Relaxed surfaces of SnSiTi2Ru4 (P4/mmm)

Miller indices refer to the conventional cell with roughly a = 4.3 Å, c = 6.1 Å. A slab's termination, or an adsorbate's site, needn't be the most stable one. Unless it was free, the lattice is the bulk crystal's, which may come from another functional.

A (100) slab (12 Ru, 3 Si, 3 Sn and 6 Ti atoms), relaxed in r2SCAN with the first 8 atoms held:
24
Lattice="4.3102 0 0 0 6.1418 0 0 0 25.4754" pbc="T T F"
Sn 0 0 11.66
Ru 2.155 1.608 11.66
Ti 0 3.071 11.66
Ru 2.155 4.534 11.66
Ti 2.155 0 13.815
Ru 0 1.608 13.815
Si 2.155 3.071 13.815
Ru 0 4.534 13.815
Sn 0 0 7.058
Ti 0 3.071 7.437
Ru 2.155 1.569 7.541
Ru 2.155 4.573 7.541
Ti 2.155 0 9.469
Ru 0 1.606 9.497
Si 2.155 3.071 9.528
Ru 0 4.536 9.497
Sn 0 0 15.999
Ru 2.155 1.594 15.967
Ti 0 3.071 15.985
Ru 2.155 4.547 15.967
Ti 2.155 0 18.128
Ru 0 1.668 18.065
Si 2.155 3.071 18.07
Ru 0 4.474 18.065

A (112) slab (20 Ru, 5 Si, 5 Sn and 10 Ti atoms), relaxed in r2SCAN:
40
Lattice="6.0955 0 0 0 8.6532 0 0 0 23.4553" pbc="T T F"
Sn 0 4.383 7.021
Ti 3.048 0.029 7.427
Si 0 0.005 7.545
Ru 1.403 2.088 7.487
Ru 4.692 2.088 7.487
Ti 3.048 4.402 7.471
Ru 1.514 6.6 7.561
Ru 4.582 6.6 7.561
Ti 0 2.242 9.545
Ti 0 6.516 9.545
Sn 3.048 2.222 9.556
Ru 1.513 4.427 9.565
Ru 4.583 4.427 9.565
Si 3.048 6.542 9.552
Ru 1.555 8.645 9.553
Ru 4.541 8.645 9.553
Sn 0 0.066 11.728
Ti 3.048 0.066 11.728
Si 0 4.392 11.728
Ti 3.048 4.392 11.728
Ru 1.527 6.478 11.667
Ru 4.568 6.478 11.667
Ru 1.527 2.307 11.788
Ru 4.568 2.307 11.788
Ru 1.555 0.139 13.902
Ru 4.541 0.139 13.902
Si 3.048 2.242 13.903
Ti 0 2.269 13.91
Ru 1.513 4.358 13.891
Ru 4.583 4.358 13.891
Ti 0 6.542 13.911
Sn 3.048 6.562 13.899
Si 0 0.126 15.91
Ru 1.514 2.184 15.894
Ru 4.582 2.184 15.894
Ti 3.048 0.102 16.028
Ti 3.048 4.382 15.984
Ru 1.403 6.696 15.968
Ru 4.692 6.696 15.968
Sn 0 4.401 16.434

A (001) slab (12 Ru, 3 Si, 3 Sn and 6 Ti atoms), relaxed in r2SCAN with the first 12 atoms held:
24
Lattice="4.3102 0 0 0 4.3102 0 0 0 31.5173" pbc="T T F"
Ru 2.155 0 11.884
Ru 0 2.155 11.884
Sn 0 0 13.492
Ti 2.155 2.155 13.492
Ru 2.155 0 15.1
Ru 0 2.155 15.1
Ti 0 0 16.563
Si 2.155 2.155 16.563
Ru 2.155 0 18.026
Ru 0 2.155 18.026
Sn 0 0 19.634
Ti 2.155 2.155 19.634
Sn 0 0 7.138
Ti 2.155 2.155 7.494
Ru 2.155 0 8.93
Ru 0 2.155 8.93
Ti 0 0 10.396
Si 2.155 2.155 10.476
Ru 2.155 0 21.204
Ru 0 2.155 21.204
Si 2.155 2.155 22.697
Ti 0 0 22.769
Ru 2.155 0 23.989
Ru 0 2.155 23.989

A (111) slab (32 Ru, 8 Si, 8 Sn and 16 Ti atoms), relaxed in r2SCAN:
64
Lattice="6.0955 0 0 0 13.7129 0 0 0 25.6204" pbc="T T F"
Ti 3.048 1.243 7.48
Si 0 1.239 7.669
Ru 1.536 13.187 8.192
Ru 4.559 13.187 8.192
Ru 1.412 6.374 8.346
Ru 4.684 6.374 8.346
Sn 0 10.938 8.329
Sn 3.048 4.251 8.425
Ti 0 4.371 8.754
Ti 3.048 10.971 8.787
Ru 1.569 2.141 9.336
Ru 4.527 2.141 9.336
Ru 1.4 8.892 9.443
Ru 4.696 8.892 9.443
Ti 0 0.037 10.117
Si 3.048 0.071 10.09
Ti 3.048 6.914 10.09
Si 0 6.891 10.26
Ru 1.516 11.754 10.742
Ru 4.58 11.754 10.742
Ru 1.546 4.889 10.801
Ru 4.55 4.889 10.801
Sn 0 2.791 11.442
Ti 3.048 2.838 11.433
Sn 3.048 9.614 11.411
Ti 0 9.668 11.363
Ru 1.529 0.678 12.088
Ru 4.566 0.678 12.088
Ru 1.528 7.512 12.152
Ru 4.568 7.512 12.152
Si 3.048 5.563 12.833
Si 0 12.38 12.788
Ti 3.048 12.396 12.769
Ti 0 5.547 12.852
Ru 1.518 3.552 13.532
Ru 4.577 3.552 13.532
Ru 1.52 10.431 13.469
Ru 4.575 10.431 13.469
Ti 0 1.392 14.187
Sn 3.048 1.439 14.178
Sn 0 8.328 14.209
Ti 3.048 8.275 14.257
Ru 1.502 13.053 14.819
Ru 4.593 13.053 14.819
Ru 1.532 6.188 14.878
Ru 4.563 6.188 14.878
Si 3.048 11.052 15.36
Si 0 4.159 15.531
Ti 3.048 4.192 15.503
Ti 0 11.028 15.53
Ru 1.648 9.051 16.177
Ru 4.447 9.051 16.177
Ru 1.479 2.089 16.284
Ru 4.616 2.089 16.284
Ti 0 6.972 16.834
Ti 3.048 13.572 16.867
Sn 0 13.691 17.196
Sn 3.048 7.004 17.291
Ru 1.636 11.568 17.274
Ru 4.46 11.568 17.274
Ru 1.511 4.755 17.429
Ru 4.584 4.755 17.429
Si 3.048 2.99 17.951
Ti 0 2.987 18.141

A (113) slab (56 Ru, 14 Si, 14 Sn and 28 Ti atoms), relaxed in r2SCAN:
112
Lattice="6.0955 0 0 0 22.0292 0 0 0 26.5962" pbc="T T F"
Sn 3.048 19.612 7.172
Ti 0 19.773 7.528
Ru 1.517 21.714 7.954
Ru 4.578 21.714 7.954
Ru 1.536 10.663 8.097
Ru 4.56 10.663 8.097
Ti 0 1.794 8.227
Si 3.048 1.714 8.338
Ti 3.048 12.626 8.276
Si 0 12.602 8.366
Ru 1.634 3.744 8.697
Ru 4.462 3.744 8.697
Sn 3.048 6.071 8.668
Ru 1.418 14.633 8.695
Ru 4.677 14.633 8.695
Sn 0 16.91 8.723
Ti 3.048 16.91 9.044
Ti 0 6.043 9.142
Ru 1.523 19.099 9.453
Ru 4.573 19.099 9.453
Ru 1.537 8.138 9.588
Ru 4.558 8.138 9.588
Ti 0 10.165 9.929
Si 0 21.248 9.921
Ti 3.048 21.191 9.874
Si 3.048 10.196 9.997
Ru 1.497 1.268 10.3
Ru 4.599 1.268 10.3
Ru 1.552 12.252 10.373
Ru 4.544 12.252 10.373
Ti 0 14.438 10.743
Sn 0 3.45 10.76
Ti 3.048 3.476 10.755
Sn 3.048 14.447 10.768
Ru 1.521 16.628 11.148
Ru 4.575 16.628 11.148
Ru 1.536 5.609 11.178
Ru 4.56 5.609 11.178
Ti 3.048 7.655 11.534
Ti 0 18.657 11.517
Si 0 7.691 11.558
Si 3.048 18.68 11.587
Ru 1.527 20.748 11.92
Ru 4.568 20.748 11.92
Ru 1.521 9.748 12.022
Ru 4.575 9.748 12.022
Sn 3.048 0.915 12.438
Ti 0 0.917 12.457
Sn 0 11.922 12.516
Ti 3.048 11.909 12.494
Ru 1.519 3.08 12.959
Ru 4.576 3.08 12.959
Ru 1.526 14.094 12.983
Ru 4.57 14.094 12.983
Ti 0 5.137 13.298
Si 3.048 5.137 13.298
Si 0 16.152 13.298
Ti 3.048 16.152 13.298
Ru 1.519 7.195 13.637
Ru 4.576 7.195 13.637
Ru 1.526 18.21 13.614
Ru 4.57 18.21 13.614
Ti 0 9.357 14.139
Sn 0 20.382 14.08
Ti 3.048 20.394 14.102
Sn 3.048 9.359 14.158
Ru 1.521 0.526 14.575
Ru 4.575 0.526 14.575
Ru 1.527 11.555 14.676
Ru 4.568 11.555 14.676
Si 0 2.583 15.038
Si 3.048 13.624 15.009
Ti 3.048 2.62 15.062
Ti 0 13.646 15.079
Ru 1.536 4.665 15.418
Ru 4.56 4.665 15.418
Ru 1.521 15.676 15.448
Ru 4.575 15.676 15.448
Sn 0 6.824 15.836
Ti 3.048 6.798 15.841
Sn 3.048 17.857 15.829
Ti 0 17.865 15.853
Ru 1.552 20.051 16.224
Ru 4.544 20.051 16.224
Ru 1.497 9.006 16.296
Ru 4.599 9.006 16.296
Si 3.048 0.079 16.599
Ti 0 0.109 16.668
Si 0 11.056 16.675
Ti 3.048 11.113 16.722
Ru 1.537 2.136 17.008
Ru 4.558 2.136 17.008
Ru 1.523 13.204 17.143
Ru 4.573 13.204 17.143
Ti 0 4.231 17.454
Ti 3.048 15.393 17.552
Sn 3.048 4.204 17.928
Ru 1.634 6.531 17.899
Ru 4.462 6.531 17.899
Sn 0 15.394 17.873
Ru 1.418 17.67 17.901
Ru 4.677 17.67 17.901
Si 0 19.702 18.23
Si 3.048 8.56 18.258
Ti 3.048 19.677 18.32
Ti 0 8.48 18.369
Ru 1.536 21.641 18.499
Ru 4.56 21.641 18.499
Ru 1.517 10.589 18.642
Ru 4.578 10.589 18.642
Ti 0 12.53 19.069
Sn 3.048 12.692 19.425

A (312) slab (36 Ru, 9 Si, 9 Sn and 18 Ti atoms), relaxed in r2SCAN:
72
Lattice="8.6532 0 0 0.0655 10.5843 0 0 0 24.7254" pbc="T T F"
Sn 2.209 10.473 7.202
Ti 2.314 5.126 7.497
Ti 6.283 5.13 7.547
Ru 6.454 8.184 7.485
Ru 6.226 2.507 7.594
Ru 2.43 2.55 7.607
Ru 2.243 7.832 7.649
Si 6.5 10.569 7.61
Sn 8.641 3.455 8.289
Ti 8.675 8.781 8.532
Ru 4.333 0.855 8.634
Ru 0.118 6.109 8.629
Ru 4.282 6.091 8.648
Ti 4.366 8.838 8.591
Ru 8.584 0.779 8.66
Si 4.328 3.514 8.706
Ti 2.106 1.709 9.844
Ru 2.206 4.428 9.829
Sn 6.519 7.041 9.842
Ti 6.491 1.732 9.893
Ru 6.465 4.348 9.879
Si 2.173 7.066 9.93
Ru 2.115 9.648 9.906
Ru 6.598 9.721 9.935
Ti 8.662 5.25 11.047
Ru 8.581 2.609 11.105
Ru 4.375 2.672 11.115
Ti 4.334 5.262 11.136
Ru 0.069 7.961 11.058
Sn 4.343 10.561 11.14
Si 8.699 10.57 11.094
Ru 4.301 7.876 11.153
Ru 2.225 6.179 12.312
Ru 2.069 0.815 12.414
Ru 6.509 0.911 12.367
Sn 2.147 3.497 12.363
Si 6.473 3.497 12.363
Ru 6.438 6.084 12.359
Ti 2.18 8.789 12.363
Ti 6.506 8.789 12.363
Ti 8.613 1.732 13.589
Ru 8.572 4.322 13.611
Ru 4.366 4.385 13.621
Si 4.313 7.008 13.631
Sn 8.669 7.017 13.585
Ru 8.711 9.703 13.572
Ti 4.285 1.744 13.678
Ru 4.29 9.618 13.667
Ru 6.482 2.646 14.846
Ti 6.456 5.262 14.832
Ru 2.244 7.931 14.82
Ru 6.414 7.858 14.791
Si 2.186 10.512 14.796
Ru 2.088 2.566 14.897
Ti 2.188 5.286 14.881
Sn 6.493 10.538 14.884
Si 8.619 3.48 16.019
Ru 0.012 0.904 16.078
Ru 4.176 0.885 16.097
Ru 8.614 6.139 16.091
Ru 4.362 6.215 16.065
Ti 8.647 8.74 16.135
Ti 4.338 8.797 16.193
Sn 4.306 3.539 16.436
Ru 1.864 4.444 17.118
Ru 6.721 4.488 17.132
Si 6.512 7.01 17.115
Ru 2.116 9.746 17.076
Ti 1.98 1.869 17.229
Ti 6.664 1.864 17.178
Ru 6.558 9.395 17.24
Sn 2.15 7.105 17.524

A (211) slab (24 Ru, 6 Si, 6 Sn and 12 Ti atoms), relaxed in r2SCAN with the first 18 atoms held:
48
Lattice="7.5033 0 0 -2.5515 8.2684 0 0 0 25.6912" pbc="T T F"
Ru 1.316 2.582 11.028
Ru -0.078 6.787 10.985
Ti 6.265 1.865 11.466
Ti 4.99 5.999 11.466
Ru 3.711 1.148 11.904
Ru 2.554 5.211 11.948
Si 1.276 0.359 12.386
Sn 0 4.494 12.386
Ru 4.949 3.777 12.824
Ru 3.792 7.839 12.867
Ti 2.514 2.988 13.305
Ti 1.238 7.122 13.305
Ru -1.316 6.405 13.743
Ru 0.078 2.2 13.787
Sn 5.027 1.483 14.225
Si 3.752 5.617 14.225
Ru 2.473 0.766 14.663
Ru 1.316 4.829 14.706
Ru 1.389 0.142 7.597
Ti 4.869 3.757 7.936
Ti 4.042 7.808 7.914
Ru 1.047 7.068 8.331
Sn 0.042 2.356 8.402
Ru 2.659 2.978 8.432
Si -1.274 6.329 8.839
Ru 5.092 1.561 9.158
Ru 3.829 5.594 9.168
Ti 1.233 4.909 9.482
Ti 2.567 0.779 9.646
Ru 6.2 4.143 10.032
Ru -2.464 8.259 10.117
Sn 2.477 7.499 10.528
Si 3.742 3.365 10.605
Ti -2.504 8.222 15.124
Ti -1.256 4.131 15.192
Ru 3.692 3.399 15.596
Ru 2.477 7.415 15.584
Si 1.203 2.597 15.913
Sn -0.044 6.735 16.326
Ru 4.871 5.962 16.482
Ru 6.211 1.801 16.576
Ti 3.785 1.172 16.948
Ti 2.474 5.142 16.976
Ru 1.077 0.563 17.269
Ru -0.043 4.209 17.261
Si 3.83 7.859 17.526
Ru 2.309 2.852 17.995
Sn 4.905 3.704 18.126
